Relaxed structures: I-42m Cu2ZnGeSe4(101) on R-3c Al2O3(01-12)

2 cells of Cu2ZnGeSe4(101) on 3 of Al2O3(01-12), with [1-1-1] along [20-2-1]; the film is strained by +4.5% and +0.7% in the plane and −2.0% along its normal. The learned potential PET-MAD placed the film on the substrate, for up to three pairs of terminations. DFT then relaxed up to 6 Å on each side of the interface, with the rest of the substrate held and the rest of the film rigid, and the same atoms of each slab alone.

The interface (60 Al, 20 Cu, 10 Ge, 90 O, 40 Se and 10 Zn atoms), relaxed in r2SCAN+rVV10:
230
Lattice="4.7491 5.1145 0 -9.4981 5.1145 0 0 0 56" pbc="T T F"
O -1.608 1.017 7.474
O -5.515 3.575 7.476
O -0.766 3.575 7.476
O -6.357 6.132 7.474
O -1.608 6.132 7.474
O -5.515 8.689 7.476
Al -0.135 0.123 7.883
Al -2.239 2.68 7.883
Al -4.884 5.237 7.883
Al -0.135 5.237 7.883
Al -6.988 7.795 7.883
Al -2.239 7.795 7.883
O 0.93 1.597 8.389
O -3.304 4.154 8.389
O 1.445 4.154 8.389
O -3.819 6.712 8.389
O 0.93 6.712 8.389
O -3.304 9.268 8.389
Al -4.731 3.032 9.165
Al 0.019 3.032 9.165
Al -7.141 5.589 9.164
Al -2.392 5.589 9.164
Al 2.357 5.589 9.164
Al -4.731 8.146 9.165
O -1.639 2.291 9.613
O -5.484 4.849 9.614
O -0.735 4.849 9.614
O 4.014 4.849 9.614
O -6.388 7.406 9.613
O -1.639 7.406 9.613
O -4.013 3.118 10.89
O 0.736 3.118 10.89
O -7.86 5.676 10.89
O -3.111 5.676 10.89
O 1.638 5.676 10.89
O -4.013 8.232 10.89
Al -2.373 2.348 11.276
Al -4.75 4.905 11.277
Al -0.001 4.905 11.277
Al -7.122 7.462 11.276
Al -2.373 7.463 11.276
Al -4.75 10.02 11.277
O -0.92 1.233 11.984
O -6.203 3.791 11.984
O -1.454 3.791 11.984
O 3.295 3.791 11.984
O -5.669 6.348 11.984
O -0.92 6.348 11.984
Al -4.749 2.676 12.692
Al 0 2.676 12.692
Al -7.124 5.233 12.692
Al -2.375 5.233 12.692
Al 2.375 5.233 12.692
Al -4.749 7.79 12.692
O -3.102 1.909 13.047
O 1.647 1.909 13.047
O -4.022 4.466 13.047
O 0.727 4.466 13.047
O -3.102 7.023 13.047
O -4.022 9.58 13.047
O -0.727 2.763 14.392
O -6.396 5.32 14.392
O -1.647 5.32 14.392
O 3.102 5.32 14.392
O -5.476 7.878 14.392
O -0.727 7.878 14.392
Al -2.374 1.996 14.747
Al -4.749 4.553 14.747
Al 0 4.553 14.747
Al -7.124 7.11 14.747
Al -2.374 7.11 14.747
Al -4.749 9.668 14.747
O -3.295 3.438 15.456
O 1.454 3.438 15.456
O -8.578 5.995 15.456
O -3.829 5.995 15.456
O 0.92 5.995 15.456
O -3.295 8.553 15.456
Al 0 2.323 16.163
Al -7.124 4.881 16.163
Al -2.374 4.881 16.163
Al 2.374 4.881 16.163
Al -4.749 7.438 16.163
Al 0 7.438 16.163
O -1.647 1.556 16.519
O -5.476 4.113 16.519
O -0.727 4.113 16.519
O -6.396 6.671 16.519
O -1.647 6.671 16.519
O -5.476 9.228 16.519
O -4.022 2.411 17.864
O 0.727 2.411 17.864
O -7.851 4.968 17.864
O -3.102 4.968 17.864
O 1.647 4.968 17.864
O -4.022 7.525 17.864
Al -2.375 1.643 18.219
Al -4.749 4.201 18.219
Al 0 4.201 18.219
Al -7.124 6.758 18.219
Al -2.374 6.758 18.219
Al -4.749 9.315 18.219
O -0.927 0.525 18.92
O -1.454 3.087 18.907
O -5.667 5.636 18.93
O -0.915 5.649 18.921
O -6.206 8.199 18.918
O -1.451 8.199 18.93
Al -0.001 1.961 19.628
Al -7.135 4.523 19.647
Al -2.358 4.538 19.615
Al 2.375 4.519 19.64
Al -4.745 7.088 19.639
Al -0.011 7.088 19.638
O -3.999 3.76 19.973
O 0.726 3.754 20.008
O -7.85 6.306 20.018
O -3.09 6.33 20.008
O 1.619 6.318 20.014
O -4.026 8.875 20.021
O -0.778 2.008 21.276
O -6.391 4.552 21.339
O -1.638 4.599 21.279
O 3.07 4.592 21.338
O -5.462 7.141 21.303
O -0.72 7.238 21.382
Al -4.7 3.889 21.626
Al -0.001 3.863 21.717
Al -7.094 6.408 21.73
Al -2.386 6.428 21.742
Al 2.322 6.382 21.721
Al -4.785 8.91 21.756
O 1.418 2.701 22.441
O -3.828 5.269 22.418
O -3.36 2.765 22.515
O -8.62 5.276 22.48
O 0.922 5.295 22.481
O -3.292 7.848 22.524
Al -0.105 1.657 22.972
Al -2.264 4.24 23.048
Al 2.436 4.126 23.13
Al -7.136 4.243 23.095
Al -0.073 6.746 23.142
Al -4.838 6.739 23.212
O -0.779 3.308 23.376
O -6.397 5.874 23.391
O -1.601 5.901 23.381
O -5.522 8.425 23.43
O 3.125 5.895 23.469
O -5.611 3.318 23.838
Se 1.93 6.577 25.272
Se -3.892 5.828 25.371
Ge -5.455 4.115 25.531
Ge 1.474 4.101 25.57
Se -7.802 4.45 25.935
Se -0.777 4.516 26.238
Cu -4.3 7.71 26.802
Cu -1.834 2.606 27.074
Se -4.281 2.825 27.311
Se -6.587 8.193 27.332
Zn -7.726 6.085 27.875
Zn -0.769 5.927 28.136
Se -0.615 1.357 28.649
Se -3.095 6.58 28.625
Cu -4.16 4.461 29.209
Cu 2.931 4.478 29.256
Se -6.458 4.986 29.778
Se 0.667 4.994 29.904
Ge -0.539 2.978 30.441
Ge -2.913 8.092 30.441
Se -2.893 3.43 30.991
Se -5.268 8.544 30.991
Cu -6.5 6.579 31.674
Cu 0.624 6.579 31.674
Se 0.7 1.99 32.267
Se -1.674 7.104 32.267
Zn -2.912 5.028 32.872
Zn 4.211 5.028 32.872
Se -5.317 5.515 33.477
Se 1.807 5.515 33.477
Cu -6.507 3.512 34.117
Cu 0.617 3.512 34.117
Se -1.68 3.977 34.744
Se -4.055 9.092 34.744
Ge -2.909 1.957 35.315
Ge -5.283 7.071 35.315
Se 1.86 2.409 35.865
Se -0.514 7.523 35.865
Cu -8.87 5.558 36.548
Cu -1.746 5.558 36.548
Se -1.67 0.969 37.14
Se -4.045 6.083 37.14
Zn -5.283 4.007 37.746
Zn 1.841 4.007 37.746
Se -7.687 4.494 38.351
Se -0.563 4.494 38.351
Cu -1.753 2.491 38.991
Cu -4.128 7.605 38.991
Se -4.05 2.957 39.618
Se -6.425 8.071 39.618
Ge -7.653 6.05 40.188
Ge -0.53 6.05 40.188
Se -0.51 1.388 40.739
Se -2.884 6.502 40.739
Cu -4.117 4.537 41.422
Cu 3.007 4.537 41.422
Se -6.415 5.062 42.014
Se 0.709 5.062 42.014
Zn -0.529 2.986 42.62
Zn -2.904 8.101 42.62
Se -2.933 3.473 43.224
Se -5.308 8.588 43.224
Cu -6.368 6.536 43.946
Cu 0.756 6.536 43.946
Se 0.799 1.954 44.434
Se -1.575 7.069 44.434
Ge -2.787 5.073 45.018
Ge 4.337 5.073 45.018
Se -5.121 5.43 45.696
Se 2.003 5.43 45.696
Cu 1.038 3.222 46.459
Cu -1.336 8.337 46.459
Se -1.475 3.963 46.707
Se -3.85 9.077 46.707
Zn -3.232 2.255 47.136
Zn -5.606 7.37 47.136
Cu -8.223 5.944 47.729
Cu -1.1 5.944 47.729
Se -5.029 2.735 48.544
Se 2.094 2.735 48.544

The strained slab of I-42m Cu2ZnGeSe4(101) alone (20 Cu, 10 Ge, 40 Se and 10 Zn atoms), relaxed in r2SCAN+rVV10:
80
Lattice="4.7491 5.1145 0 -9.4981 5.1145 0 0 0 38.4" pbc="T T F"
Se -4.054 5.897 7.474
Se 3.071 5.898 7.473
Se -7.68 4.508 8.451
Se -0.555 4.509 8.451
Ge -5.323 4.429 8.582
Ge 1.802 4.43 8.581
Cu -1.713 2.517 9.153
Cu -4.089 7.63 9.154
Se -4.071 2.874 9.839
Se -6.447 7.989 9.84
Zn -7.816 5.981 10.438
Zn -0.693 5.982 10.437
Se -0.649 1.434 11.043
Se -3.024 6.549 11.044
Cu -4.166 4.483 11.631
Cu 2.958 4.483 11.631
Se -6.457 5 12.295
Se 0.667 5 12.295
Ge -0.526 2.987 12.877
Ge -2.9 8.102 12.877
Se -2.88 3.439 13.427
Se -5.255 8.554 13.427
Cu -6.487 6.588 14.111
Cu 0.637 6.588 14.111
Se 0.713 1.999 14.703
Se -1.661 7.114 14.703
Zn -2.9 5.038 15.308
Zn 4.224 5.038 15.308
Se -5.304 5.525 15.913
Se 1.82 5.525 15.913
Cu -6.494 3.521 16.553
Cu 0.63 3.521 16.553
Se -1.667 3.987 17.18
Se -4.042 9.102 17.18
Ge -2.896 1.966 17.751
Ge -5.27 7.081 17.751
Se 1.873 2.418 18.301
Se -0.501 7.533 18.301
Cu -8.857 5.567 18.985
Cu -1.733 5.567 18.985
Se -1.657 0.979 19.577
Se -4.032 6.093 19.577
Zn -5.27 4.017 20.182
Zn 1.854 4.017 20.182
Se -7.674 4.504 20.787
Se -0.55 4.504 20.787
Cu -1.74 2.5 21.427
Cu -4.115 7.615 21.427
Se -4.037 2.966 22.054
Se -6.412 8.081 22.054
Ge -7.64 6.06 22.625
Ge -0.517 6.06 22.625
Se -0.497 1.397 23.175
Se -2.871 6.512 23.175
Cu -4.104 4.546 23.858
Cu 3.02 4.546 23.858
Se -6.402 5.072 24.451
Se 0.722 5.072 24.451
Zn -0.516 2.996 25.056
Zn -2.891 8.11 25.056
Se -2.92 3.483 25.661
Se -5.295 8.597 25.661
Cu -6.355 6.546 26.383
Cu 0.769 6.546 26.383
Se 0.812 1.964 26.871
Se -1.562 7.078 26.871
Ge -2.774 5.082 27.455
Ge 4.35 5.082 27.455
Se -5.108 5.439 28.132
Se 2.016 5.439 28.132
Cu 1.051 3.232 28.895
Cu -1.323 8.346 28.895
Se -1.462 3.972 29.144
Se -3.837 9.087 29.144
Zn -3.219 2.265 29.572
Zn -5.593 7.379 29.572
Cu -8.21 5.953 30.165
Cu -1.087 5.953 30.165
Se -5.016 2.745 30.98
Se 2.107 2.745 30.98

The interface (60 Al, 20 Cu, 10 Ge, 90 O, 40 Se and 10 Zn atoms), relaxed in r2SCAN+rVV10:
230
Lattice="4.7491 5.1145 0 -9.4981 5.1145 0 0 0 56" pbc="T T F"
O -1.608 1.017 7.534
O -5.515 3.575 7.536
O -0.766 3.575 7.536
O -6.357 6.132 7.534
O -1.608 6.132 7.534
O -5.515 8.689 7.536
Al -0.135 0.123 7.943
Al -2.239 2.68 7.943
Al -4.884 5.237 7.943
Al -0.135 5.237 7.943
Al -6.988 7.795 7.943
Al -2.239 7.795 7.943
O 0.93 1.597 8.449
O -3.304 4.154 8.449
O 1.445 4.154 8.449
O -3.819 6.712 8.449
O 0.93 6.712 8.449
O -3.304 9.268 8.449
Al -4.731 3.032 9.225
Al 0.019 3.032 9.225
Al -7.141 5.589 9.224
Al -2.392 5.589 9.224
Al 2.357 5.589 9.224
Al -4.731 8.146 9.225
O -1.639 2.291 9.673
O -5.484 4.849 9.674
O -0.735 4.849 9.674
O 4.014 4.849 9.674
O -6.388 7.406 9.673
O -1.639 7.406 9.673
O -7.86 5.676 10.95
O -3.111 5.676 10.95
O 1.638 5.676 10.95
O -4.013 3.118 10.95
O 0.736 3.118 10.95
O -4.013 8.232 10.95
Al -2.373 2.348 11.336
Al -4.75 4.905 11.337
Al -0.001 4.905 11.337
Al -7.122 7.462 11.336
Al -2.373 7.463 11.336
Al -4.75 10.02 11.337
O -0.92 1.233 12.044
O -6.203 3.791 12.044
O -1.454 3.791 12.044
O 3.295 3.791 12.044
O -5.669 6.348 12.044
O -0.92 6.348 12.044
Al -4.749 2.676 12.752
Al 0 2.676 12.752
Al -7.124 5.233 12.752
Al -2.375 5.233 12.752
Al 2.375 5.233 12.752
Al -4.749 7.79 12.752
O -3.102 1.909 13.107
O 1.647 1.909 13.107
O -4.022 4.466 13.107
O 0.727 4.466 13.107
O -3.102 7.023 13.107
O -4.022 9.58 13.107
O -0.727 2.763 14.452
O -6.396 5.32 14.452
O -1.647 5.32 14.452
O 3.102 5.32 14.452
O -5.476 7.878 14.452
O -0.727 7.878 14.452
Al -2.374 1.996 14.808
Al -4.749 4.553 14.808
Al 0 4.553 14.808
Al -7.124 7.11 14.808
Al -2.374 7.11 14.808
Al -4.749 9.668 14.808
O -3.295 3.438 15.516
O 1.454 3.438 15.516
O -8.578 5.995 15.516
O -3.829 5.995 15.516
O 0.92 5.995 15.516
O -3.295 8.553 15.516
Al 0 2.323 16.224
Al -7.124 4.881 16.224
Al -2.374 4.881 16.224
Al 2.374 4.881 16.224
Al -4.749 7.438 16.224
Al 0 7.438 16.224
O -1.647 1.556 16.579
O -5.476 4.113 16.579
O -0.727 4.113 16.579
O -6.396 6.671 16.579
O -1.647 6.671 16.579
O -5.476 9.228 16.579
O -4.022 2.411 17.924
O 0.727 2.411 17.924
O -7.851 4.968 17.924
O -3.102 4.968 17.924
O 1.647 4.968 17.924
O -4.022 7.525 17.924
Al -2.375 1.643 18.279
Al -4.749 4.201 18.279
Al 0 4.201 18.279
Al -7.124 6.758 18.279
Al -2.374 6.758 18.279
Al -4.749 9.315 18.279
O -0.923 0.53 18.965
O -1.459 3.092 18.985
O -5.666 5.636 18.971
O -0.921 5.643 18.997
O -6.203 8.198 18.969
O -1.45 8.194 18.988
Al 0.007 1.963 19.674
Al -7.118 4.522 19.697
Al -2.369 4.531 19.72
Al 2.369 4.523 19.67
Al -4.745 7.075 19.671
Al -0.008 7.093 19.706
O -4.017 3.763 20.1
O 0.725 3.763 20.067
O -7.849 6.309 20.058
O -3.106 6.31 20.08
O 1.63 6.321 20.067
O -4.012 8.865 20.064
O -0.743 2.024 21.325
O 3.109 4.597 21.324
O -5.458 7.111 21.33
O -6.397 4.573 21.38
O -1.654 4.634 21.442
O -0.749 7.147 21.405
Al -2.376 1.292 21.762
Al -0.006 3.841 21.782
Al -4.743 3.896 21.819
Al -7.106 6.353 21.775
Al -2.405 6.385 21.801
Al -4.739 8.948 21.763
O 1.473 2.693 22.493
O -8.576 5.28 22.497
O 0.956 5.275 22.537
O -3.309 2.712 22.555
O -3.78 5.301 22.63
O -3.296 7.813 22.579
Al -0.071 1.636 23.044
Al 2.463 4.169 23.024
Al -4.873 6.77 23.091
Al -0.044 6.773 23.067
Al -2.229 4.133 23.309
Al -7.124 4.216 23.27
O -0.665 3.291 23.432
O -5.554 8.418 23.397
O -6.353 5.878 23.488
O 3.17 5.862 23.472
O -5.522 3.34 23.553
O -1.457 5.894 23.711
Cu -4.933 4.217 25.215
Cu 3.476 5.259 25.464
Se -3.901 9.329 25.504
Se -2.676 3.825 25.678
Zn -1.349 5.785 25.763
Se 1.37 5.258 26.445
Se -5.425 5.726 26.894
Zn -7.785 5.79 26.95
Cu -2.199 2.069 27.193
Cu -4.169 7.782 27.329
Se -1.928 7.066 27.828
Se 0.105 2.039 27.989
Ge -5.455 3.952 28.542
Ge 1.496 3.961 28.476
Se -3.153 3.43 29.075
Se -5.646 8.625 29.053
Cu -9.127 5.474 29.693
Cu -2.001 5.482 29.671
Se -6.854 4.91 30.316
Se 0.27 4.91 30.316
Zn -3.241 1.871 30.921
Zn -5.616 6.986 30.921
Se -0.837 1.384 31.526
Se -3.212 6.499 31.526
Cu 0.353 3.388 32.166
Cu -2.022 8.502 32.166
Se -4.474 2.922 32.793
Se 2.65 2.922 32.793
Ge -3.245 4.942 33.364
Ge 3.878 4.942 33.364
Se -8.014 4.491 33.914
Se -0.891 4.491 33.914
Cu -6.782 6.456 34.597
Cu 0.342 6.456 34.597
Se -4.484 5.931 35.189
Se 2.64 5.931 35.189
Zn -0.871 2.892 35.795
Zn -3.246 8.007 35.795
Se 1.533 2.405 36.4
Se -0.842 7.52 36.4
Cu -4.401 4.409 37.04
Cu 2.723 4.409 37.04
Se -2.104 3.943 37.667
Se -4.478 9.057 37.667
Ge -7.999 5.963 38.237
Ge -0.875 5.963 38.237
Se -5.644 5.511 38.788
Se 1.479 5.511 38.788
Cu -2.037 2.363 39.471
Cu -4.412 7.477 39.471
Se 0.261 1.837 40.063
Se -2.114 6.951 40.063
Zn -5.625 3.913 40.669
Zn 1.499 3.913 40.669
Se -3.221 3.426 41.274
Se -5.595 8.541 41.274
Cu -9.154 5.429 41.914
Cu -2.031 5.429 41.914
Se -6.857 4.964 42.541
Se 0.266 4.964 42.541
Ge -3.254 1.87 43.111
Ge -5.629 6.984 43.111
Se -0.937 1.376 43.683
Se -3.312 6.491 43.683
Cu 0.255 3.372 44.37
Cu -2.12 8.486 44.37
Se -4.556 2.786 44.923
Se 2.567 2.786 44.923
Zn -3.414 4.853 45.572
Zn 3.709 4.853 45.572
Se -8.103 4.505 46.143
Se -0.979 4.505 46.143
Cu -6.742 6.46 46.835
Cu 0.382 6.46 46.835
Ge -0.585 2.555 47.382
Ge -2.959 7.67 47.382
Se -4.493 5.898 47.538
Se 2.631 5.898 47.538
Se 1.369 2.532 48.47
Se -1.006 7.647 48.47

The strained slab of I-42m Cu2ZnGeSe4(101) alone (20 Cu, 10 Ge, 40 Se and 10 Zn atoms), relaxed in r2SCAN+rVV10:
80
Lattice="4.7491 5.1145 0 -9.4981 5.1145 0 0 0 38.4" pbc="T T F"
Se -1.794 3.874 7.476
Se -4.168 8.988 7.473
Cu -3.77 4.603 8.229
Cu 3.354 4.599 8.229
Zn -8.029 5.498 8.886
Zn -0.904 5.5 8.886
Se -5.54 5.6 9.229
Se 1.585 5.599 9.227
Cu -2.056 2.75 9.556
Cu -4.435 7.869 9.555
Se 0.285 2.004 10.3
Se -2.09 7.119 10.3
Ge -5.537 3.949 10.989
Ge 1.586 3.949 10.989
Se -3.211 3.489 11.536
Se -5.586 8.604 11.537
Cu 0.359 0.413 12.11
Cu -2.016 5.528 12.11
Se -6.879 4.893 12.771
Se 0.245 4.893 12.771
Zn -3.266 1.855 13.377
Zn -5.64 6.969 13.377
Se -0.862 1.368 13.982
Se -3.236 6.482 13.982
Cu 0.328 3.371 14.622
Cu -2.046 8.486 14.622
Se -4.498 2.905 15.249
Se 2.625 2.905 15.249
Ge -3.27 4.926 15.819
Ge 3.854 4.926 15.819
Se -8.039 4.474 16.37
Se -0.915 4.474 16.37
Cu -6.807 6.44 17.053
Cu 0.317 6.44 17.053
Se -4.509 5.914 17.645
Se 2.615 5.914 17.645
Zn -0.896 2.875 18.251
Zn -3.27 7.99 18.251
Se 1.508 2.389 18.855
Se -0.866 7.503 18.855
Cu -4.425 4.392 19.495
Cu 2.698 4.392 19.495
Se -2.128 3.926 20.123
Se -4.503 9.041 20.123
Ge -8.023 5.947 20.693
Ge -0.9 5.947 20.693
Se -5.669 5.495 21.244
Se 1.455 5.495 21.244
Cu -2.062 2.346 21.927
Cu -4.437 7.461 21.927
Se 0.236 1.82 22.519
Se -2.138 6.935 22.519
Zn -5.65 3.897 23.125
Zn 1.474 3.897 23.125
Se -3.245 3.41 23.729
Se -5.62 8.524 23.729
Cu -9.179 5.413 24.369
Cu -2.055 5.413 24.369
Se -6.882 4.947 24.997
Se 0.242 4.947 24.997
Ge -3.279 1.853 25.567
Ge -5.653 6.968 25.567
Se -0.962 1.36 26.139
Se -3.336 6.474 26.139
Cu 0.23 3.355 26.826
Cu -2.145 8.47 26.826
Se -4.581 2.769 27.379
Se 2.543 2.769 27.379
Zn -3.439 4.837 28.028
Zn 3.685 4.836 28.028
Se -8.128 4.488 28.599
Se -1.004 4.488 28.599
Cu -6.767 6.444 29.291
Cu 0.357 6.444 29.291
Ge -0.61 2.539 29.838
Ge -2.984 7.653 29.838
Se -4.518 5.881 29.994
Se 2.606 5.881 29.994
Se 1.344 2.516 30.926
Se -1.03 7.63 30.926
